Relaxed structures: NiAl with Pb on 5 of 10 Al sites

The cell and atoms relaxed within their starting symmetry. The learned potential PET-MAD chose the sites of any additives.

The crystal (Al5Ni10Pb5), relaxed in r2SCAN:
{"group": "P-1", "cell": {"a": 6.375, "b": 6.433, "c": 8.636, "alpha": 88.3, "beta": 85.41, "gamma": 67.12}, "sites": [["Al", "1h", 0.5, 0.5, 0.5], ["Al", "2i", 0.1385, 0.4592, 0.3583], ["Al", "2i", 0.316, 0.9758, 0.4426], ["Ni", "2i", 0.0906, 0.7601, 0.5452], ["Ni", "2i", 0.1804, 0.1438, 0.2058], ["Ni", "2i", 0.2782, 0.2894, 0.604], ["Ni", "2i", 0.365, 0.6816, 0.2658], ["Ni", "2i", 0.4688, 0.8011, 0.6833], ["Pb", "1d", 0.5, 0, 0], ["Pb", "2i", 0.0575, 0.101, 0.7947], ["Pb", "2i", 0.234, 0.5608, 0.8662]]}
